Relaxed surfaces of Ba8TiZr3S14Se2 (Cmmm)

Miller indices refer to the conventional cell with roughly a = 6.9 Å, b = 15.8 Å, c = 13.8 Å. A slab's termination, or an adsorbate's site, needn't be the most stable one. Unless it was free, the lattice is the bulk crystal's, which may come from another functional.

A (010) slab (16 Ba, 28 S, 4 Se, 2 Ti and 6 Zr atoms), relaxed in r2SCAN+rVV10:
56
Lattice="6.9177 0 0 0 13.8462 0 0 0 28.9071" pbc="T T F"
Se 0 0 7.749
S 3.459 3.47 7.875
S 0 6.923 7.903
S 3.459 10.377 7.875
Ba 3.459 0 8.246
Ba 0 3.525 8.292
Ba 3.459 6.923 8.334
Ba 0 10.321 8.292
Ti 0 0 10.303
S 1.67 1.665 10.416
S 5.248 1.665 10.416
Zr 3.459 3.379 10.418
Zr 3.459 10.467 10.418
S 1.67 12.181 10.416
S 5.248 12.181 10.416
S 1.74 5.17 10.504
S 5.177 5.17 10.504
Zr 0 6.923 10.465
S 1.74 8.677 10.504
S 5.177 8.677 10.504
Ba 3.459 0 12.72
Ba 0 3.424 12.772
Ba 3.459 6.923 12.765
Ba 0 10.422 12.772
Se 0 0 13.026
S 3.459 3.389 13.042
S 3.459 10.457 13.042
S 0 6.923 13.083
S 3.459 6.923 15.824
Se 3.459 0 15.881
S 0 3.389 15.865
S 0 10.457 15.865
Ba 3.459 3.424 16.135
Ba 0 6.923 16.142
Ba 3.459 10.422 16.135
Ba 0 0 16.187
S 1.719 5.17 18.403
S 5.199 5.17 18.403
Zr 3.459 6.923 18.442
S 1.719 8.677 18.403
S 5.199 8.677 18.403
S 1.789 1.665 18.492
S 5.129 1.665 18.492
Zr 0 3.379 18.489
Zr 0 10.467 18.489
S 1.789 12.181 18.492
S 5.129 12.181 18.492
Ti 3.459 0 18.605
Ba 3.459 3.525 20.615
Ba 0 6.923 20.573
Ba 3.459 10.321 20.615
Ba 0 0 20.662
S 0 3.47 21.032
S 3.459 6.923 21.004
S 0 10.377 21.032
Se 3.459 0 21.158

A (041) slab (24 Ba, 42 S, 6 Se, 3 Ti and 9 Zr atoms), relaxed in r2SCAN+rVV10 with the first 50 atoms held:
84
Lattice="6.9177 0 0 3.4588 28.8019 0 0 0 31.2488" pbc="T T F"
Zr 3.459 26.498 12.295
Ba 3.459 4.954 12.494
S 6.918 15.831 12.659
S 5.199 24.816 12.776
S 8.637 24.816 12.776
Se 6.918 5.065 12.883
Ba 3.459 15.881 12.993
Zr 6.918 23.098 13.267
Ba 6.918 1.628 13.508
S 3.459 12.472 13.606
S 5.129 21.452 13.737
S 8.706 21.452 13.737
S 3.459 1.761 13.818
Ba 6.918 12.571 13.952
Ti 3.459 19.842 14.198
Ba 6.918 27.112 14.443
S 6.918 9.12 14.577
S 5.129 18.231 14.658
S 8.706 18.231 14.658
S 3.459 27.211 14.79
Ba 3.459 9.254 14.888
Zr 6.918 16.585 15.129
Ba 3.459 23.802 15.402
Se 3.459 5.817 15.512
S 5.199 14.868 15.62
S 8.637 14.868 15.62
S 6.918 23.853 15.737
Ba 6.918 5.928 15.901
Zr 3.459 13.185 16.101
Ba 6.918 20.443 16.3
S 6.918 2.518 16.465
S 1.719 11.503 16.582
S 5.199 11.503 16.582
Se 3.459 20.554 16.689
Ba 3.459 2.569 16.799
Zr 6.918 9.785 17.073
Ba 3.459 17.117 17.314
S 6.918 27.961 17.412
S 1.788 8.139 17.543
S 5.129 8.139 17.543
S 6.918 17.25 17.624
Ba 3.459 28.06 17.758
Ti 3.459 6.529 18.004
Ba 6.918 13.8 18.249
S 3.459 24.61 18.383
S 1.788 4.918 18.464
S 5.129 4.918 18.464
S 3.459 13.899 18.596
Ba 6.918 24.743 18.694
Zr 6.918 3.272 18.935
S 6.918 28.747 8.948
Se 6.918 6.002 9.192
Ba 6.918 0.191 9.302
S 3.459 25.76 9.825
Ba 6.918 25.884 10.23
S 1.751 2.817 10.511
S 5.167 2.817 10.511
Ti 6.918 4.282 10.631
S 6.918 22.361 10.817
Zr 3.459 1.094 11.137
Ba 3.459 22.601 11.13
Se 3.459 19.12 11.679
S 5.177 28.229 11.86
S 8.658 28.229 11.86
Ba 6.918 19.23 12.054
Ba 3.459 10.452 19.168
S 1.733 1.561 19.415
S 5.184 1.561 19.415
S 6.918 10.566 19.529
Ba 3.459 21.933 19.698
Zr 6.918 28.603 19.956
Ba 6.918 7.101 20.142
S 5.148 26.942 20.319
S 8.688 26.942 20.319
Se 3.459 7.266 20.521
Ba 3.459 3.736 21.056
Zr 3.459 25.162 21.192
S 5.299 23.532 21.312
S 8.537 23.532 21.312
S 6.918 4.02 21.383
Ba 6.918 0.409 21.956
S 3.459 0.551 22.381
Ba 6.918 25.976 22.793
S 3.459 26.297 23.35

A (010) slab (24 Ba, 42 S, 6 Se, 3 Ti and 9 Zr atoms), relaxed in r2SCAN+rVV10 with the first 28 atoms held:
84
Lattice="6.9177 0 0 0 13.8462 0 0 0 36.8242" pbc="T T F"
Se 3.459 0 15.821
S 0 3.434 15.83
S 3.459 6.923 15.817
S 0 10.413 15.83
Ba 0 0 16.225
Ba 3.459 3.477 16.165
Ba 0 6.923 16.177
Ba 3.459 10.37 16.165
Ti 3.459 0 18.412
S 1.788 1.675 18.412
S 5.129 1.675 18.412
Zr 0 3.387 18.412
S 1.719 5.173 18.412
S 5.199 5.173 18.412
Zr 3.459 6.923 18.412
S 1.719 8.673 18.412
S 5.199 8.673 18.412
Zr 0 10.459 18.412
S 1.788 12.171 18.412
S 5.129 12.171 18.412
Ba 0 0 20.599
Ba 0 6.923 20.647
Ba 3.459 3.477 20.659
Ba 3.459 10.37 20.659
Se 3.459 0 21.003
S 0 3.434 20.994
S 3.459 6.923 21.007
S 0 10.413 20.994
Se 0 0 7.744
S 3.459 3.473 7.875
S 0 6.923 7.906
S 3.459 10.374 7.875
Ba 3.459 0 8.234
Ba 0 3.53 8.285
Ba 3.459 6.923 8.331
Ba 0 10.316 8.285
Ti 0 0 10.301
S 1.67 1.666 10.407
S 5.248 1.666 10.407
Zr 3.459 3.381 10.421
Zr 3.459 10.465 10.421
S 1.67 12.18 10.407
S 5.248 12.18 10.407
S 1.74 5.171 10.501
S 5.177 5.171 10.501
Zr 0 6.923 10.474
S 1.74 8.676 10.501
S 5.177 8.676 10.501
Ba 3.459 0 12.68
Ba 0 3.425 12.754
Ba 3.459 6.923 12.756
Ba 0 10.421 12.754
Se 0 0 13.03
S 3.459 3.389 13.044
S 3.459 10.457 13.044
S 0 6.923 13.089
S 0 6.923 23.736
Se 0 0 23.794
S 3.459 3.389 23.781
S 3.459 10.457 23.781
Ba 3.459 0 24.144
Ba 0 3.425 24.07
Ba 3.459 6.923 24.068
Ba 0 10.421 24.07
S 1.74 5.171 26.323
S 5.177 5.171 26.323
S 1.74 8.676 26.323
S 5.177 8.676 26.323
S 1.67 1.666 26.418
S 5.248 1.666 26.418
Zr 3.459 3.381 26.403
Zr 0 6.923 26.351
Zr 3.459 10.465 26.403
S 1.67 12.18 26.418
S 5.248 12.18 26.418
Ti 0 0 26.524
Ba 0 3.53 28.539
Ba 3.459 6.923 28.494
Ba 0 10.316 28.539
Ba 3.459 0 28.59
S 3.459 3.473 28.949
S 0 6.923 28.918
S 3.459 10.374 28.949
Se 0 0 29.08
